Relaxed structures from a DFT study of atomic H adsorbed on Al/Ni-terminated NiAl(110)

They can include metastable forms and reference structures, such as a clean host or a free molecule. Learned potentials proposed many of the starting structures, and made any amorphous part.

A slab (Al32HNi32), relaxed in rev-vdW-DF2 with the first 32 atoms held:
65
Lattice="9.9787 0 0 -3.3262 9.408 0 0 0 20" pbc="T T F"
Ni 0 0 6
Al 2.495 0 6
Ni 4.989 0 6
Al 7.484 0 6
Al -0.832 2.352 6
Ni 1.663 2.352 6
Al 4.158 2.352 6
Ni 6.652 2.352 6
Ni -1.663 4.704 6
Al 0.832 4.704 6
Ni 3.326 4.704 6
Al 5.821 4.704 6
Al -2.495 7.056 6
Ni 0 7.056 6
Al 2.495 7.056 6
Ni 4.989 7.056 6
Al 0.832 1.176 8.037
Ni 3.326 1.176 8.037
Al 5.821 1.176 8.037
Ni 8.316 1.176 8.037
Ni 0 3.528 8.037
Al 2.495 3.528 8.037
Ni 4.989 3.528 8.037
Al 7.484 3.528 8.037
Al -0.832 5.88 8.037
Ni 1.663 5.88 8.037
Al 4.158 5.88 8.037
Ni 6.653 5.88 8.037
Ni -1.663 8.232 8.037
Al 0.832 8.232 8.037
Ni 3.326 8.232 8.037
Al 5.821 8.232 8.037
Ni 5.005 0.001 10.041
Ni 1.66 2.349 10.031
Ni 6.657 2.337 10.041
Ni 3.328 4.707 10.031
Ni 8.315 4.698 10.034
Ni 0.006 7.059 10.034
Ni 4.994 7.068 10.04
Al 4.159 9.407 10.022
Ni 6.643 9.4 10.04
Al 2.498 0 10.053
Al 9.145 2.343 10.076
Al 4.15 2.358 10.055
Al 0.832 4.704 10.066
Al 5.822 4.701 10.053
Al -2.481 7.046 10.054
Al 2.502 7.061 10.076
Ni 8.268 1.117 12.014
Ni 3.306 1.177 11.979
Ni -0.002 3.521 11.988
Ni 4.982 3.547 11.979
Ni 1.669 5.884 11.988
Ni 6.66 5.859 11.979
Ni -1.641 8.232 11.978
Ni 3.366 8.297 12.014
Al 5.76 1.219 12.137
Al 5.888 8.185 12.136
Al 0.824 1.174 12.156
Al 2.488 3.532 12.164
Al 7.487 3.515 12.162
Al -0.822 5.873 12.164
Al 4.157 5.888 12.156
Al 0.845 8.234 12.162
H 4.394 9.241 12.967

A slab (Al32HNi32), relaxed in rev-vdW-DF2 with the first 32 atoms held:
65
Lattice="9.9787 0 0 -3.3262 9.408 0 0 0 20" pbc="T T F"
Ni 0 0 6
Al 2.495 0 6
Ni 4.989 0 6
Al 7.484 0 6
Al -0.832 2.352 6
Ni 1.663 2.352 6
Al 4.158 2.352 6
Ni 6.652 2.352 6
Ni -1.663 4.704 6
Al 0.832 4.704 6
Ni 3.326 4.704 6
Al 5.821 4.704 6
Al -2.495 7.056 6
Ni 0 7.056 6
Al 2.495 7.056 6
Ni 4.989 7.056 6
Al 0.832 1.176 8.037
Ni 3.326 1.176 8.037
Al 5.821 1.176 8.037
Ni 8.316 1.176 8.037
Ni 0 3.528 8.037
Al 2.495 3.528 8.037
Ni 4.989 3.528 8.037
Al 7.484 3.528 8.037
Al -0.832 5.88 8.037
Ni 1.663 5.88 8.037
Al 4.158 5.88 8.037
Ni 6.653 5.88 8.037
Ni -1.663 8.232 8.037
Al 0.832 8.232 8.037
Ni 3.326 8.232 8.037
Al 5.821 8.232 8.037
Ni 0.013 0.004 10.041
Al 2.495 0 10.021
Ni 1.664 2.339 10.041
Ni 6.65 2.349 10.032
Ni -1.661 4.707 10.032
Ni 3.325 4.7 10.032
Ni -0.001 7.069 10.041
Ni 4.992 7.058 10.032
Ni 1.651 9.404 10.041
Al 7.484 0 10.055
Al 4.155 2.347 10.074
Al 9.138 2.359 10.054
Al 0.832 4.704 10.055
Al 5.821 4.704 10.067
Al 2.504 7.049 10.054
Al -2.491 7.061 10.074
Ni 3.285 1.117 12.009
Ni 8.298 1.177 11.98
Ni -0.007 3.545 11.979
Ni 4.986 3.523 11.988
Ni 1.67 5.863 11.98
Ni 6.656 5.885 11.988
Ni 3.345 8.231 11.979
Ni -1.621 8.29 12.009
Al 0.775 1.216 12.138
Al 0.889 8.192 12.138
Al 5.811 1.174 12.159
Al 2.497 3.518 12.159
Al 7.477 3.533 12.164
Al -0.833 5.889 12.159
Al 4.165 5.875 12.164
Al 5.831 8.233 12.159
H 2.494 0 12.98

A slab (Al32HNi32), relaxed in rev-vdW-DF2 with the first 32 atoms held:
65
Lattice="9.9787 0 0 -3.3262 9.408 0 0 0 20" pbc="T T F"
Ni 0 0 6
Al 2.495 0 6
Ni 4.989 0 6
Al 7.484 0 6
Al -0.832 2.352 6
Ni 1.663 2.352 6
Al 4.158 2.352 6
Ni 6.652 2.352 6
Ni -1.663 4.704 6
Al 0.832 4.704 6
Ni 3.326 4.704 6
Al 5.821 4.704 6
Al -2.495 7.056 6
Ni 0 7.056 6
Al 2.495 7.056 6
Ni 4.989 7.056 6
Al 0.832 1.176 8.037
Ni 3.326 1.176 8.037
Al 5.821 1.176 8.037
Ni 8.316 1.176 8.037
Ni 0 3.528 8.037
Al 2.495 3.528 8.037
Ni 4.989 3.528 8.037
Al 7.484 3.528 8.037
Al -0.832 5.88 8.037
Ni 1.663 5.88 8.037
Al 4.158 5.88 8.037
Ni 6.653 5.88 8.037
Ni -1.663 8.232 8.037
Al 0.832 8.232 8.037
Ni 3.326 8.232 8.037
Al 5.821 8.232 8.037
Ni 0.006 0.009 10.037
Ni 1.655 2.358 10.028
Ni 6.647 2.356 10.028
Ni 3.319 4.696 10.037
Ni -0.005 7.06 10.028
Ni 4.978 7.064 10.026
Ni 1.665 9.406 10.031
Al 2.499 0.009 10.052
Al 7.485 0.009 10.051
Al 4.151 2.345 10.053
Al 9.141 2.364 10.06
Al 0.818 4.706 10.06
Al 5.807 4.709 10.068
Ni 8.279 4.73 10.073
Al 2.487 7.052 10.051
Al 7.474 7.067 10.068
Ni 3.323 1.178 11.986
Ni 8.318 1.174 11.985
Ni -0.004 3.531 11.988
Ni 4.966 3.497 11.972
Ni 1.666 5.879 11.985
Ni 6.65 5.883 12.034
Ni 3.321 8.236 11.952
Ni -1.641 8.264 11.971
Al 4.151 5.881 12.147
Al 5.817 8.238 12.148
Al 0.832 1.186 12.176
Al 5.82 1.17 12.163
Al 2.486 3.524 12.176
Al 7.479 3.513 12.159
Al -0.819 5.889 12.159
Al 0.837 8.235 12.163
H 5.826 6.472 13.226
